Relaxed point defects in TaLiAgAuO4 (P2/c)

Each is one defect in a periodic cell, named by the atoms that it adds and removes. Nearby atoms may have rearranged, and its site needn't be the most stable one. Unless it was free, the lattice is the bulk crystal's, which may come from another functional.

Ta in place of one O atom (Ag8Au8Li8O31Ta9, charge +3), loosely relaxed in r2SCAN:
64
Lattice="5.1259 -6.1206 5.1779 5.1259 6.1206 5.1779 -2.8341 0 10.2274" pbc="T T T"
O 0.138 0.731 3.234
Au 2.263 -2.308 3.813
Ag 2.228 0.894 3.876
O 4.306 0.679 4.526
O -0.543 -0.68 5.758
Li 4.673 -2.392 6.18
Ag 1.484 -0.899 6.311
Ta 4.919 0.891 6.347
Li 4.819 3.823 6.446
Ta 4.877 -5.217 6.458
Au 1.566 2.059 6.52
O 3.469 -3.926 6.747
O 3.566 -0.88 6.793
O 3.508 2.038 6.965
O 5.167 0.506 8.344
O -1.207 0.711 8.264
Li 3.279 -4.069 8.608
Ta 3.596 -0.619 8.643
O 5.42 3.846 8.6
Au 0.94 -2.253 9.012
Li 4.09 2.339 8.99
Ta 4.146 5.185 8.994
Ag 7.316 0.663 9.067
Ag 0.718 0.892 9.096
Au 7.394 -2.266 9.331
O 2.819 3.889 9.387
O 3.031 -2.324 9.499
O 9.456 0.643 9.721
O 2.762 0.742 9.755
Ta 5.071 -2.238 10.259
O -1.874 -0.635 10.903
O 4.699 -3.951 11.108
O 4.651 -0.668 11.106
O 4.665 2.231 11.147
Li 2.416 -2.275 11.415
Au 6.632 2.268 11.499
Ta 3.283 -5.359 11.598
Ag 0.088 -0.692 11.639
Au 0.096 2.37 11.633
Li 3.454 3.858 11.604
Ta 3.311 1.029 11.677
Ag 6.745 -0.566 11.788
O 2.045 -3.964 12.009
O 2.074 2.356 12.066
O 2.143 -0.609 12.196
O 8.798 -0.697 12.261
O 3.882 0.721 13.522
O 4.117 3.972 13.726
O 4.024 -2.214 13.754
Li 2.678 -3.841 14.058
Ta 2.71 -0.933 14.108
Au 5.983 -2.263 14.167
Li 2.827 2.381 14.197
Ta 2.71 5.208 14.187
Ag 5.873 0.746 14.268
O 1.398 -2.255 14.438
O 1.575 3.815 14.608
O 7.922 0.607 14.847
O 3.206 -0.709 16.03
O 3.286 2.284 16.245
O 3.279 -3.828 16.317
Au 5.221 2.235 16.733
Ag 5.196 -0.887 16.838
O 7.28 -0.725 17.414

Ta in place of one O atom (Ag8Au8Li8O31Ta9, charge +5), loosely relaxed in r2SCAN:
64
Lattice="5.1259 -6.1206 5.1779 5.1259 6.1206 5.1779 -2.8341 0 10.2274" pbc="T T T"
Ta 1.736 -0.63 2.137
Au 2.427 -2.328 4.054
Ag 2.087 1.16 4.1
O 4.044 3.95 4.255
O 4.352 -2.363 4.529
O 4.23 0.638 4.63
O -0.481 -0.616 5.653
O 6.014 2.303 6.085
Ta 4.479 -5.096 6.21
Li 4.397 3.809 6.192
Ag 1.514 -0.687 6.37
Ta 4.741 0.965 6.539
Au 1.486 2.364 6.531
Li 4.826 -2.217 6.613
O 3.406 -3.772 6.948
O 3.439 2.319 6.949
O 3.48 -0.593 7.117
O -1.302 0.625 8.287
O 5.695 4.414 8.402
O 5.167 0.718 8.471
Au 0.648 -2.363 8.623
O 5.234 -2.216 8.632
Li 3.803 -3.631 8.959
Au 7.191 -2.182 9.042
Ta 3.938 -0.862 9.032
Ag 0.749 0.79 8.989
Ag 7.225 0.791 9.01
Li 3.825 2.119 9.073
Ta 3.915 5.253 9.064
O 2.568 -2.181 9.255
O 2.866 3.8 9.485
O 9.319 0.683 9.561
O 2.734 0.637 9.786
O -2.029 -0.736 10.806
Ag 0.99 -1.434 10.96
O 4.521 -0.695 10.97
O 4.631 2.23 11.109
O 4.662 -3.788 11.239
Au 6.583 2.258 11.54
Li 3.295 3.719 11.515
Ta 3.418 -5.139 11.571
Ag 6.592 -0.779 11.642
Au 0.029 1.982 11.63
Ta 3.423 0.873 11.694
O 1.997 -3.984 11.896
Li 3.741 -2.213 11.935
O 1.969 2.069 12.042
O 8.735 -0.537 12.296
O 2.219 -0.706 12.419
O 3.902 0.689 13.61
O 3.789 3.809 13.558
O 4.039 -2.204 13.899
Ta 2.533 5.155 13.87
Li 2.871 -3.796 14.196
Ag 5.955 0.822 14.191
Li 2.571 2.234 14.155
Au 5.988 -2.279 14.271
Ta 2.68 -0.882 14.315
O 8.088 0.744 14.712
O 3.154 -0.621 16.218
O 3.211 -4.064 16.3
Ag 5.189 -0.8 16.733
Au 5.138 2.203 16.724
O 7.272 -0.718 17.197

Ta in place of one O atom (Ag8Au8Li8O31Ta9, charge +7), loosely relaxed in r2SCAN:
64
Lattice="5.1259 -6.1206 5.1779 5.1259 6.1206 5.1779 -2.8341 0 10.2274" pbc="T T T"
Ta 2.047 -0.512 2.104
O 1.007 1.247 2.095
O 0.633 -1.333 3.212
Au 2.287 -2.257 4.128
Ag 2.175 1.266 4.282
O 4.112 4.057 4.258
O 4.252 -2.424 4.571
O 4.209 0.711 4.719
O -0.54 -0.693 5.642
Ta 4.485 -5.281 6.229
Li 4.543 3.767 6.173
Ag 1.465 -0.642 6.43
Li 4.563 -2.131 6.557
Ta 4.798 0.993 6.597
Au 1.513 2.369 6.605
O 3.527 -3.856 6.906
O 3.487 2.349 6.994
O 3.471 -0.552 7.135
O -1.248 0.654 8.22
O 5.203 0.707 8.502
Au 0.707 -2.425 8.567
O 5.307 -2.166 8.645
Li 3.923 -3.664 8.936
Li 3.684 2.147 8.932
Ta 3.968 -0.874 9.016
Ag 7.315 0.846 8.984
O 2.642 -2.257 9.149
Au 7.266 -2.088 9.054
Ag 0.718 0.829 9.064
Ta 3.854 5.202 9.082
O 2.72 3.806 9.436
O 2.735 0.652 9.749
O -1.767 -0.752 10.725
Ag 1.42 -1.605 10.927
O 4.405 -0.691 11.012
O 4.745 2.327 10.992
O 4.724 -3.907 11.179
Ta 3.383 -5.185 11.525
Ta 3.51 1.049 11.539
Au 6.687 2.21 11.509
Li 3.266 3.817 11.49
Ag 6.557 -0.8 11.593
O 2.077 2.256 11.84
O 2.006 -3.962 11.881
Li 4.1 -2.304 11.932
Au 0.095 2.095 11.859
O 8.774 -0.633 12.24
O 1.13 -0.549 12.695
O 3.644 0.559 13.422
O 3.852 3.727 13.483
Li 2.477 -3.762 13.824
O 3.859 -2.169 13.82
Ta 2.706 5.146 13.896
Ag 5.795 0.777 14.124
Au 5.83 -2.234 14.217
Li 2.631 2.225 14.173
Ta 2.496 -0.881 14.319
O 8.051 0.702 14.647
O 3.093 -0.646 16.139
O 3.202 2.331 16.268
Ag 5.176 -0.84 16.712
Au 5.149 2.193 16.68
O 7.283 -0.69 17.239
O 6.644 0.759 19.793

Ta in place of one O atom (Ag8Au8Li8O31Ta9, charge -1), loosely relaxed in r2SCAN:
64
Lattice="5.1259 -6.1206 5.1779 5.1259 6.1206 5.1779 -2.8341 0 10.2274" pbc="T T T"
O 0.098 0.804 3.281
Au 2.322 -2.266 4.021
Ag 2.234 0.955 3.977
O 4.286 -2.282 4.349
O 4.388 3.818 4.443
O 4.357 0.655 4.634
O -0.535 -0.513 5.818
Li 4.768 -2.373 6.293
Ag 1.564 -0.463 6.379
Au 1.934 2.453 6.407
Li 4.885 3.755 6.404
Ta 4.873 -5.244 6.509
Ta 5.001 0.875 6.464
O 3.478 -3.98 6.82
O 3.684 -0.851 6.867
O 3.892 5.317 7.146
O 3.95 2.212 7.2
O -1.27 0.739 8.231
O 5.232 0.41 8.442
Au 0.769 -2.142 8.723
Ag 0.774 1.052 8.735
Li 3.492 -4.032 8.775
Ta 3.588 -0.694 8.754
Au 7.294 -2.401 8.891
O 5.496 3.898 8.882
Li 4.207 2.311 9.115
Ta 4.168 5.206 9.08
O 2.702 -2.334 9.237
Ag 7.278 0.459 9.202
O 2.868 3.902 9.525
O 2.717 0.876 9.672
O 9.401 0.633 9.767
Ta 5.235 -2.286 10.415
O -1.842 -0.63 10.833
O 4.158 -3.718 10.914
O 4.15 -0.77 10.874
O 4.643 2.132 11.177
Li 2.578 -2.317 11.34
Au 0.091 2.275 11.546
Ta 3.189 -5.284 11.588
Ta 3.24 0.938 11.59
Au 6.629 2.127 11.554
Li 3.372 3.824 11.607
Ag 0.048 -0.782 11.653
Ag 6.929 -0.825 11.77
O 2.04 2.308 12.058
O 1.958 -3.911 12.188
O 2.031 -0.649 12.27
O 3.844 0.681 13.467
O 3.942 3.948 13.547
O 4.023 -2.205 13.733
Li 2.667 -3.844 14.122
Au 6.026 -2.233 14.126
Ta 2.716 -0.926 14.148
Ag 5.874 0.731 14.087
Li 2.737 2.329 14.148
Ta 2.623 5.207 14.163
O 7.856 0.555 14.827
O 3.291 -0.753 16.029
O 3.354 2.234 16.074
O 3.271 -3.896 16.223
Au 5.205 2.211 16.746
Ag 5.229 -0.937 16.758
O 7.207 -0.694 17.403

Ta in place of one O atom (Ag8Au8Li8O31Ta9, charge -3), loosely relaxed in r2SCAN:
64
Lattice="5.1259 -6.1206 5.1779 5.1259 6.1206 5.1779 -2.8341 0 10.2274" pbc="T T T"
Ta 0.744 -0.658 2.446
Ag 2.239 0.885 3.922
Au 2.293 -2.374 3.958
O 4.36 -2.284 4.439
O 4.42 0.645 4.556
O -0.693 -0.656 5.714
Li 4.361 3.696 6.044
Ta 4.339 -5.054 6.115
Ag 1.515 -0.791 6.194
Au 1.502 2.238 6.371
Ta 4.854 0.91 6.482
Li 4.889 -2.272 6.578
O 3.466 2.199 6.771
O 3.527 -3.678 7.138
O 3.559 -0.636 7.09
O -1.16 0.618 8.254
O 5.25 0.719 8.384
O 5.203 3.88 8.547
O 5.298 -2.176 8.625
Au 0.746 -2.194 8.916
Li 4.022 -3.669 9.032
Au 7.268 -2.252 9.003
Ta 3.991 -0.835 8.997
Ag 0.82 0.8 9.077
Li 4.157 2.275 9.087
Ta 3.636 5.291 9.119
Ag 7.199 0.812 9.444
O 2.703 -2.15 9.483
O 2.854 3.57 9.58
O 2.885 0.718 9.7
O 4.579 -0.67 10.926
O 4.662 -3.787 11.148
O 4.681 2.252 11.247
Ag 0.321 -0.962 11.488
Ta 3.43 -5.15 11.617
Li 3.417 -2.244 11.57
Ag 6.646 -0.86 11.59
Ta 3.423 0.886 11.638
Au -0.04 2.018 11.587
Li 3.392 3.747 11.578
Au 6.674 2.359 11.687
O 2.119 -3.846 12.002
O 2.021 2.104 12.021
O 2.351 -0.742 12.309
O 8.743 -0.599 12.324
O 3.97 0.705 13.557
O 3.906 3.893 13.594
O 4.102 -2.215 13.827
Ta 2.548 5.209 13.974
Li 2.822 -3.79 14.14
Li 2.698 2.267 14.106
Ta 2.729 -0.923 14.203
Ag 5.939 0.956 14.226
Au 6.048 -2.347 14.272
O 1.301 3.805 14.367
O 7.989 0.897 14.798
O 2.846 5.329 15.9
O 3.092 -4.003 16.16
O 3.222 -0.687 16.17
O 3.239 2.285 16.242
Ag 5.219 -0.771 16.77
Au 5.226 2.33 16.794
O 7.253 -0.659 17.236
O 6.717 0.774 19.523

Ta in place of one O atom (Ag8Au8Li8O31Ta9, charge +2, atomic moments summing to 0.8 μB), loosely relaxed in r2SCAN:
64
Lattice="5.1259 -6.1206 5.1779 5.1259 6.1206 5.1779 -2.8341 0 10.2274" pbc="T T T"
O 0.197 0.724 3.182
Au 2.339 -2.361 3.788
Ag 2.263 1.125 3.888
O 4.247 3.768 4.365
O 4.337 0.597 4.596
O -0.523 -0.676 5.783
Li 4.618 -2.425 6.136
Ag 1.559 -0.951 6.209
Ta 4.789 -5.281 6.383
Ta 4.976 0.742 6.477
Li 4.825 3.732 6.462
Au 1.724 1.84 6.686
O 3.432 -3.963 6.775
O 3.612 -0.888 6.927
O 3.679 2.029 7.01
O -1.389 0.641 8.306
O 5.206 0.319 8.42
O 5.485 3.824 8.628
Li 3.788 -4.088 8.683
Ta 3.52 -0.782 8.848
Au 1.056 -1.874 8.872
Li 4.087 2.338 8.996
Ta 4.233 5.201 8.999
Ag 7.242 0.539 9.141
Ag 0.573 0.938 9.125
O 4.313 -2.457 9.351
O 2.87 3.939 9.446
O 2.728 0.879 9.582
O 9.323 0.607 9.703
Au 7.26 -2.214 10.017
O -1.949 -0.714 10.83
O 4.04 -0.641 10.879
O 4.621 2.256 11.106
Ta 4.932 -2.298 11.245
Li 2.04 -2.042 11.257
O 4.851 -4.203 11.424
Au 6.591 2.303 11.525
Au -0.01 2.399 11.509
Ta 3.226 -5.409 11.566
Ta 3.209 1.108 11.58
Li 3.451 3.874 11.569
Ag -0.08 -0.573 11.684
O 2.196 -3.792 11.853
Ag 6.719 -0.367 11.923
O 1.942 2.415 11.956
O 8.872 -0.756 12.287
O 1.917 -0.447 12.273
O 4.137 -2.027 13.181
O 3.836 0.765 13.423
O 3.946 3.832 13.633
Li 2.508 -3.968 14.032
Au 6.066 -2.142 14.031
Ta 2.717 -0.854 14.04
Ag 5.914 1.167 14.134
Ta 2.667 5.064 14.136
Li 2.678 2.3 14.206
O 1.495 -2.279 14.373
O 7.997 0.656 14.81
O 3.271 -0.825 15.943
O 3.193 -3.879 16.19
O 3.365 2.118 16.338
Ag 5.236 -0.859 16.666
Au 5.322 2.212 16.693
O 7.212 -0.747 17.348

Ta in place of one O atom (Ag8Au8Li8O31Ta9, charge +4, atomic moments summing to 0.8 μB), loosely relaxed in r2SCAN:
64
Lattice="5.1259 -6.1206 5.1779 5.1259 6.1206 5.1779 -2.8341 0 10.2274" pbc="T T T"
O 0.108 0.774 3.243
Au 2.258 -2.29 3.812
Ag 2.204 0.876 3.884
O 4.299 0.689 4.518
O -0.552 -0.681 5.769
Li 4.633 -2.37 6.167
Ag 1.471 -0.915 6.332
Ta 4.937 0.901 6.309
Ta 4.864 -5.2 6.452
Li 4.818 3.842 6.47
Au 1.613 2.02 6.602
O 3.45 -3.905 6.716
O 3.538 -0.823 6.89
O 3.549 2.007 7.046
O 5.301 0.501 8.349
O -1.238 0.672 8.283
Li 3.324 -4.094 8.573
O 5.42 3.878 8.591
Ta 3.751 -0.543 8.713
Au 0.984 -2.299 8.976
Ag 7.398 0.687 9.04
Li 4.116 2.416 9.01
Ta 4.15 5.221 8.999
Ag 0.673 0.864 9.125
Au 7.325 -2.319 9.353
O 2.816 3.923 9.379
O 3.188 -2.346 9.456
O 9.465 0.638 9.721
O 2.74 0.737 9.704
Ta 5.058 -2.369 10.39
O -1.893 -0.644 10.928
O 4.624 -0.648 10.974
O 4.647 2.228 11.118
O 4.742 -4.043 11.237
Li 2.336 -2.267 11.37
Au 6.616 2.28 11.48
Ta 3.224 -5.413 11.62
Ag 0.073 -0.684 11.648
Au 0.081 2.374 11.63
Li 3.437 3.848 11.575
Ag 6.735 -0.535 11.737
Ta 3.299 1.035 11.678
O 2.055 -3.948 12.013
O 2.059 2.351 12.051
O 2.138 -0.61 12.173
O 8.777 -0.669 12.267
O 3.874 0.719 13.503
O 4.035 -2.205 13.705
O 4.139 3.958 13.764
Li 2.684 -3.845 14.056
Au 5.991 -2.239 14.137
Ta 2.71 -0.944 14.089
Ag 5.873 0.772 14.244
Li 2.788 2.376 14.176
Ta 2.716 5.181 14.218
O 1.392 -2.245 14.429
O 1.52 3.824 14.598
O 7.915 0.635 14.863
O 3.183 -0.721 16.026
O 3.297 2.292 16.222
O 3.27 -3.818 16.309
Au 5.232 2.246 16.718
Ag 5.185 -0.899 16.8
O 7.251 -0.763 17.427

Ta in place of one O atom (Ag8Au8Li8O31Ta9, charge +6, atomic moments summing to 0.8 μB), loosely relaxed in r2SCAN:
64
Lattice="5.1259 -6.1206 5.1779 5.1259 6.1206 5.1779 -2.8341 0 10.2274" pbc="T T T"
O 0.996 1.35 1.894
Ta 2.028 -0.512 2.152
Au 2.287 -2.303 4.126
Ag 2.125 1.223 4.289
O 4.114 4.042 4.258
O 4.254 -2.415 4.578
O 4.255 0.739 4.728
O -0.522 -0.703 5.64
Ta 4.485 -5.282 6.176
Li 4.571 3.794 6.194
Ag 1.482 -0.657 6.425
Li 4.588 -2.161 6.568
Ta 4.816 0.996 6.595
Au 1.529 2.362 6.605
O 3.521 -3.859 6.907
O 3.504 2.353 6.997
O 3.49 -0.564 7.134
O -1.249 0.648 8.229
O 5.735 4.669 8.36
O 5.207 0.708 8.517
Au 0.699 -2.414 8.601
O 5.306 -2.171 8.665
Li 3.93 -3.678 8.917
Li 3.686 2.145 8.927
Ta 3.971 -0.878 9.019
Ag 7.296 0.821 8.975
Au 7.27 -2.123 9.057
Ag 0.714 0.824 9.068
Ta 3.878 5.192 9.069
O 2.642 -2.256 9.172
O 2.729 3.805 9.435
O 2.735 0.658 9.749
O -1.881 -0.704 10.721
Ag 1.394 -1.571 10.943
O 4.404 -0.688 11.016
O 4.735 2.332 11
O 4.735 -3.918 11.202
Ta 3.388 -5.199 11.52
Ta 3.505 1.056 11.545
Au 6.683 2.212 11.529
Li 3.254 3.826 11.501
Ag 6.561 -0.799 11.59
Au 0.089 2.108 11.805
O 2.022 -3.958 11.875
Li 4.107 -2.304 11.933
O 2.07 2.255 11.853
O 8.762 -0.614 12.247
O 1.107 -0.526 12.738
O 3.661 0.563 13.421
O 3.847 3.724 13.482
Li 2.477 -3.751 13.816
O 3.859 -2.15 13.813
Ta 2.713 5.146 13.938
Ag 5.816 0.779 14.132
Au 5.829 -2.233 14.222
Li 2.622 2.228 14.172
Ta 2.49 -0.864 14.329
O 8.075 0.695 14.65
O 3.105 -0.662 16.157
O 3.218 2.336 16.279
Ag 5.192 -0.839 16.721
Au 5.161 2.208 16.688
O 7.292 -0.681 17.247
O 6.587 0.78 19.732

Ta in place of one O atom (Ag8Au8Li8O31Ta9, charge -2, atomic moments summing to 0.7 μB), loosely relaxed in r2SCAN:
64
Lattice="5.1259 -6.1206 5.1779 5.1259 6.1206 5.1779 -2.8341 0 10.2274" pbc="T T T"
Ta 0.774 -0.71 2.413
Ag 2.253 0.859 3.896
Au 2.28 -2.373 4.034
O 4.291 -2.249 4.399
O 4.431 0.66 4.556
O -0.661 -0.631 5.75
Li 4.314 3.704 6.012
Ta 4.364 -5.093 6.151
Ag 1.518 -0.753 6.261
Au 1.499 2.243 6.369
Ta 4.862 0.923 6.477
Li 4.867 -2.283 6.581
O 3.464 2.194 6.766
O 3.564 -0.62 7.093
O 3.492 -3.735 7.161
O -1.223 0.644 8.285
O 5.279 0.72 8.389
O 5.29 -2.188 8.607
O 5.354 3.856 8.644
Au 0.748 -2.189 8.931
Li 4.011 -3.654 9.047
Au 7.254 -2.288 8.97
Ta 3.996 -0.832 8.999
Ag 0.804 0.807 9.064
Li 4.208 2.272 9.122
Ta 3.696 5.321 9.157
Ag 7.21 0.796 9.383
O 2.71 -2.15 9.488
O 2.895 3.601 9.489
O 2.889 0.72 9.698
O 4.615 -0.662 10.906
O 4.655 -3.787 11.154
O 4.712 2.236 11.219
Ag 0.349 -0.843 11.448
Li 3.396 -2.244 11.519
Ta 3.408 -5.131 11.637
Ag 6.637 -0.9 11.637
Ta 3.424 0.888 11.636
Au -0.044 2.025 11.573
Li 3.425 3.742 11.565
Au 6.669 2.313 11.726
O 2.093 -3.83 12.002
O 2.055 2.128 12.001
O 2.386 -0.753 12.289
O 8.756 -0.663 12.318
O 3.965 0.704 13.561
O 3.908 3.918 13.59
O 4.092 -2.224 13.894
Ta 2.522 5.188 13.95
Li 2.694 2.266 14.099
Li 2.774 -3.791 14.153
Ta 2.729 -0.916 14.198
Ag 5.938 0.939 14.238
Au 6.056 -2.35 14.273
O 1.283 3.782 14.345
O 7.993 0.892 14.806
O 2.837 5.321 15.868
O 3.039 -3.979 16.157
O 3.212 -0.688 16.163
O 3.231 2.323 16.257
Ag 5.215 -0.814 16.74
Au 5.216 2.386 16.769
O 7.245 -0.654 17.217
O 6.619 0.743 19.558

Ta in place of one Li atom (Ag8Au8Li7O32Ta9, charge +4), loosely relaxed in r2SCAN:
64
Lattice="5.1259 -6.1206 5.1779 5.1259 6.1206 5.1779 -2.8341 0 10.2274" pbc="T T T"
O 0.155 0.676 3.179
Au 2.195 -2.246 3.906
Ag 2.214 0.824 3.889
O 4.159 3.91 4.333
O 4.185 -2.223 4.506
O 4.297 0.641 4.56
O -0.566 -0.686 5.772
O 6.022 -3.814 6.091
Au 1.486 2.272 6.407
Li 4.766 3.791 6.444
Ta 4.79 -5.489 6.455
Ta 4.763 -2.347 6.457
Ag 1.454 -0.792 6.478
Ta 4.792 0.974 6.459
O 3.52 -3.819 6.813
O 3.45 2.199 6.867
O 3.583 -0.807 7.043
O -1.278 0.689 8.316
O 5.345 -2.226 8.394
O 5.257 0.63 8.365
O 5.377 3.924 8.593
Au 0.792 -2.273 8.968
Au 7.337 -2.253 9.026
Ag 7.343 0.82 9.005
Ag 0.767 0.857 8.969
Li 4.079 2.337 9.004
Li 4.069 -3.877 9.096
Ta 4.056 5.213 9.077
Ta 4.023 -0.815 9.153
O 2.765 -2.187 9.403
O 2.746 3.897 9.405
O 2.842 0.686 9.641
O 9.392 0.682 9.733
O -1.937 -0.682 10.862
O 4.577 -0.702 10.967
O 4.662 -3.857 11.119
O 4.674 2.229 11.153
Ag 0.092 -0.878 11.506
Ta 3.376 -5.189 11.569
Li 3.344 -2.341 11.563
Ag 6.603 -0.874 11.641
Ta 3.356 0.974 11.57
Au 0.076 2.281 11.553
Au 6.63 2.271 11.571
Li 3.355 3.849 11.567
O 2.055 -3.882 11.995
O 2.033 2.226 11.978
O 2.125 -0.691 12.159
O 8.645 -0.677 12.25
O 3.867 0.677 13.498
O 3.928 -2.186 13.745
O 3.949 3.907 13.723
Li 2.646 -3.878 14.032
Ta 2.661 -0.816 13.98
Ta 2.619 5.21 14.037
Li 2.639 2.342 14.143
Au 5.903 -2.267 14.172
Ag 5.952 0.854 14.151
O 7.997 0.7 14.826
O 3.12 -0.817 16.088
O 3.266 2.224 16.267
Ag 5.241 -0.796 16.672
Au 5.229 2.264 16.719
O 7.27 -0.679 17.345

Ta in place of one Li atom (Ag8Au8Li7O32Ta9, charge +3, atomic moments summing to 0.8 μB), loosely relaxed in r2SCAN:
64
Lattice="5.1259 -6.1206 5.1779 5.1259 6.1206 5.1779 -2.8341 0 10.2274" pbc="T T T"
O 0.15 0.667 3.182
Au 2.182 -2.248 3.887
Ag 2.221 0.823 3.879
O 4.191 3.902 4.354
O 4.182 -2.214 4.5
O 4.312 0.647 4.564
O -0.567 -0.691 5.768
O 6.024 -3.821 6.099
Ta 4.759 -2.34 6.448
Au 1.483 2.271 6.402
Li 4.765 3.803 6.442
Ta 4.786 -5.46 6.455
Ag 1.458 -0.79 6.451
Ta 4.793 0.99 6.46
O 3.518 -3.831 6.811
O 3.449 2.211 6.867
O 3.569 -0.793 7.034
O -1.266 0.695 8.315
O 5.343 -2.216 8.391
O 5.24 0.638 8.365
O 5.338 3.905 8.567
Au 0.8 -2.274 8.964
Au 7.346 -2.256 9.033
Ag 0.768 0.849 8.983
Ag 7.34 0.821 9.003
Li 4.052 2.335 9.003
Li 4.075 -3.879 9.095
Ta 4.021 -0.827 9.138
Ta 4.051 5.206 9.07
O 2.772 -2.203 9.403
O 2.74 3.891 9.414
O 2.831 0.673 9.646
O 9.397 0.68 9.728
O -1.937 -0.669 10.862
O 4.575 -0.706 10.959
O 4.655 -3.859 11.112
O 4.65 2.232 11.132
Ag 0.087 -0.871 11.524
Au 6.625 2.266 11.547
Ta 3.378 -5.198 11.568
Li 3.342 -2.341 11.561
Ag 6.604 -0.864 11.629
Ta 3.357 0.961 11.574
Au 0.08 2.282 11.577
Li 3.357 3.844 11.57
O 2.062 -3.886 12
O 2.052 2.227 11.993
O 2.127 -0.7 12.165
O 8.641 -0.667 12.253
O 3.877 0.67 13.498
O 3.922 -2.201 13.749
O 3.96 3.905 13.722
Li 2.64 -3.878 14.03
Ta 2.663 -0.825 13.99
Ag 5.954 0.85 14.148
Li 2.66 2.343 14.145
Ta 2.629 5.21 14.053
Au 5.899 -2.27 14.183
O 7.991 0.702 14.827
O 3.132 -0.802 16.099
O 3.267 2.239 16.264
Ag 5.241 -0.781 16.701
Au 5.233 2.267 16.72
O 7.281 -0.679 17.354

Ta in place of one Ag atom (Ag7Au8Li8O32Ta9, charge +4), loosely relaxed in r2SCAN:
64
Lattice="5.1259 -6.1206 5.1779 5.1259 6.1206 5.1779 -2.8341 0 10.2274" pbc="T T T"
O 0.186 0.68 3.216
Au 2.258 -2.226 3.944
Ag 2.255 0.729 3.946
O 4.089 3.884 4.229
O 4.244 -2.207 4.379
O 4.406 0.606 4.605
O -0.623 -0.632 5.826
Li 4.55 -2.323 6.406
Ag 1.486 -0.805 6.43
Au 1.518 2.387 6.43
Ta 4.724 -5.223 6.495
Ta 4.727 1.039 6.509
Li 4.865 3.867 6.606
O 3.463 -3.88 6.888
O 3.466 2.357 6.888
O 3.601 -0.616 7.012
O -1.403 0.601 8.241
O 5.28 0.717 8.376
O 5.342 -2.202 8.542
O 5.411 3.966 8.685
Li 4.004 -3.769 8.911
Au 0.731 -2.23 8.909
Ag 0.747 0.729 8.907
Au 7.281 -2.254 8.955
Ta 4.019 -0.865 8.959
Ag 7.319 0.901 9.031
Ta 4.069 5.258 9.044
Li 4.132 2.353 9.099
O 2.708 -2.178 9.343
O 2.769 3.909 9.475
O 2.813 0.679 9.644
O 9.338 0.674 9.752
O -1.993 -0.739 10.852
O 4.591 -0.676 10.877
O 4.693 -3.737 11.14
O 4.674 2.251 11.119
Li 3.247 -2.256 11.392
Ta 3.456 -5.07 11.519
Ag 0.07 -0.937 11.54
Ta 3.439 0.893 11.532
Au 0.095 2.02 11.542
Ag 6.622 -0.741 11.594
Au 6.631 2.293 11.591
Li 3.548 3.786 11.6
O 2.053 -3.87 11.928
O 2.036 2.132 11.979
O 2.15 -0.736 12.197
O 8.658 -0.669 12.305
O 3.923 0.65 13.455
O 3.866 3.925 13.647
O 4.016 -2.224 13.837
Ta 2.658 -0.893 14.023
Li 2.561 -3.846 14.121
Ag 5.953 0.903 14.148
Li 2.742 2.279 14.13
Ta 2.592 5.223 14.205
Au 5.953 -2.251 14.26
O 7.986 0.735 14.835
O 3.641 -0.634 16.174
O 3.28 -3.977 16.276
O 3.254 2.277 16.298
Ta 5.181 -1.493 16.713
Au 5.217 2.308 16.704
O 6.716 -0.657 17.291

Ta in place of one Ag atom (Ag7Au8Li8O32Ta9, charge +3, atomic moments summing to 0.8 μB), loosely relaxed in r2SCAN:
64
Lattice="5.1259 -6.1206 5.1779 5.1259 6.1206 5.1779 -2.8341 0 10.2274" pbc="T T T"
O 0.2 0.676 3.212
Au 2.252 -2.238 3.927
Ag 2.253 0.775 3.917
O 4.112 3.876 4.274
O 4.231 -2.215 4.376
O 4.357 0.616 4.594
O -0.612 -0.66 5.816
Li 4.584 -2.324 6.421
Ag 1.489 -0.813 6.431
Au 1.513 2.361 6.44
Ta 4.755 -5.218 6.485
Ta 4.74 0.99 6.509
Li 4.851 3.849 6.565
O 3.472 -3.887 6.891
O 3.468 2.309 6.881
O 3.59 -0.642 7.031
O -1.365 0.609 8.26
O 5.274 0.703 8.39
O 5.337 -2.204 8.578
O 5.41 3.95 8.662
Li 4.008 -3.777 8.922
Au 0.736 -2.243 8.934
Ag 0.753 0.75 8.929
Au 7.295 -2.232 8.976
Ta 4.027 -0.884 8.983
Ag 7.322 0.867 9.041
Ta 4.073 5.252 9.026
Li 4.128 2.338 9.089
O 2.707 -2.195 9.375
O 2.775 3.899 9.426
O 2.813 0.685 9.648
O 9.354 0.683 9.747
O -1.991 -0.722 10.852
O 4.569 -0.677 10.902
O 4.677 2.242 11.131
O 4.68 -3.778 11.164
Li 3.227 -2.271 11.415
Ta 3.444 -5.116 11.537
Ag 0.063 -0.895 11.532
Ta 3.412 0.903 11.538
Au 0.095 2.182 11.523
Ag 6.624 -0.763 11.585
Au 6.636 2.278 11.606
Li 3.555 3.786 11.619
O 2.046 -3.895 11.943
O 2.039 2.177 11.962
O 2.13 -0.722 12.202
O 8.668 -0.66 12.296
O 3.886 0.669 13.465
O 3.88 3.921 13.667
O 4.006 -2.203 13.813
Ta 2.641 -0.888 14.043
Li 2.588 -3.846 14.133
Li 2.7 2.291 14.129
Au 5.96 -2.251 14.188
Ag 5.932 0.869 14.181
Ta 2.578 5.212 14.184
O 7.999 0.719 14.832
O 3.503 -0.638 16.147
O 3.275 -3.943 16.267
O 3.254 2.25 16.3
Ta 5.24 -1.273 16.545
Au 5.213 2.249 16.713
O 6.849 -0.666 17.336
